Relaxed structures: Pnma NiSi(011) on R-3m As(0001)

3 cells of NiSi(011) on 8 of As(0001), with [01-1] along [10-10]; the film is strained by +0.5% and −1.7% in the plane and +0.9% along its normal. The learned potential PET-MAD placed the film on the substrate, for up to three pairs of terminations. DFT then relaxed up to 6 Å on each side of the interface, with the rest of the substrate held and the rest of the film rigid, and the same atoms of each slab alone.

The strained slab of Pnma NiSi(011) alone (60 Ni and 60 Si atoms), relaxed in r2SCAN+rVV10:
120
Lattice="0 6.5218 0 -15.0614 0 0 0 0 26.88" pbc="T T F"
Si -10.199 0.619 6.857
Si -5.179 0.619 6.856
Si -0.158 0.619 6.857
Si -14.398 3.88 6.856
Si -9.377 3.88 6.856
Si -4.357 3.88 6.856
Ni -13.545 1.928 7.638
Ni -8.525 1.928 7.638
Ni -3.504 1.928 7.638
Ni -11.052 5.189 7.638
Ni -6.032 5.189 7.638
Ni -1.011 5.189 7.638
Ni -10.978 2.553 7.864
Ni -5.958 2.553 7.864
Ni -0.938 2.553 7.864
Ni -13.619 5.814 7.864
Ni -8.598 5.814 7.864
Ni -3.578 5.814 7.864
Si -11.953 0.613 8.607
Si -6.933 0.613 8.607
Si -1.913 0.613 8.607
Si -12.644 3.874 8.607
Si -7.623 3.874 8.607
Si -2.603 3.874 8.606
Si -14.482 2.336 9.63
Si -9.461 2.336 9.63
Si -4.441 2.336 9.63
Si -10.115 5.597 9.631
Si -5.095 5.596 9.631
Si -0.075 5.597 9.631
Ni -13.505 0.402 10.399
Ni -8.485 0.402 10.399
Ni -3.464 0.402 10.399
Ni -11.092 3.663 10.399
Ni -6.072 3.663 10.399
Ni -1.051 3.663 10.399
Ni -11.009 0.966 10.733
Ni -5.988 0.966 10.733
Ni -0.968 0.966 10.733
Ni -13.588 4.228 10.734
Ni -8.567 4.228 10.734
Ni -3.547 4.228 10.734
Si -12.649 2.289 11.52
Si -7.629 2.289 11.52
Si -2.608 2.289 11.52
Si -11.948 5.551 11.523
Si -6.927 5.551 11.523
Si -1.907 5.551 11.523
Si -14.454 0.644 12.477
Si -9.433 0.644 12.477
Si -4.413 0.644 12.477
Si -10.143 3.907 12.476
Si -5.123 3.907 12.476
Si -0.103 3.907 12.476
Ni -11.082 1.961 13.265
Ni -6.062 1.961 13.265
Ni -1.041 1.961 13.265
Ni -13.514 5.222 13.271
Ni -8.494 5.222 13.271
Ni -3.473 5.222 13.271
Ni -13.594 2.537 13.609
Ni -8.574 2.537 13.609
Ni -3.553 2.537 13.609
Ni -11.003 5.794 13.613
Ni -5.982 5.794 13.613
Ni -0.962 5.794 13.613
Si -12.649 0.592 14.402
Si -7.628 0.592 14.402
Si -2.608 0.592 14.402
Si -11.948 3.851 14.405
Si -6.927 3.851 14.405
Si -1.907 3.851 14.405
Si -10.136 2.211 15.346
Si -5.116 2.211 15.346
Si -0.095 2.211 15.346
Si -14.461 5.471 15.348
Si -9.44 5.471 15.348
Si -4.42 5.471 15.348
Ni -11.075 0.279 16.136
Ni -6.054 0.279 16.136
Ni -1.034 0.279 16.136
Ni -13.521 3.539 16.139
Ni -8.501 3.539 16.139
Ni -3.48 3.539 16.139
Ni -13.607 0.835 16.464
Ni -8.587 0.835 16.464
Ni -3.567 0.835 16.464
Ni -10.99 4.094 16.466
Ni -5.969 4.094 16.466
Ni -0.949 4.094 16.466
Si -11.968 2.16 17.229
Si -6.948 2.16 17.229
Si -1.927 2.16 17.229
Si -12.629 5.423 17.229
Si -7.609 5.423 17.229
Si -2.588 5.423 17.229
Si -10.13 0.634 18.275
Si -5.11 0.634 18.275
Si -0.089 0.634 18.275
Si -14.467 3.893 18.274
Si -9.446 3.893 18.274
Si -4.426 3.893 18.274
Ni -13.487 1.95 18.992
Ni -8.466 1.95 18.992
Ni -3.446 1.95 18.992
Ni -11.109 5.213 18.988
Ni -6.088 5.213 18.988
Ni -1.068 5.213 18.988
Ni -11.034 2.574 19.23
Ni -6.014 2.574 19.23
Ni -0.993 2.574 19.23
Ni -13.563 5.836 19.232
Ni -8.543 5.836 19.232
Ni -3.523 5.836 19.232
Si -11.891 0.613 19.971
Si -6.87 0.613 19.971
Si -1.85 0.613 19.971
Si -12.704 3.876 19.966
Si -7.683 3.876 19.966
Si -2.663 3.876 19.966
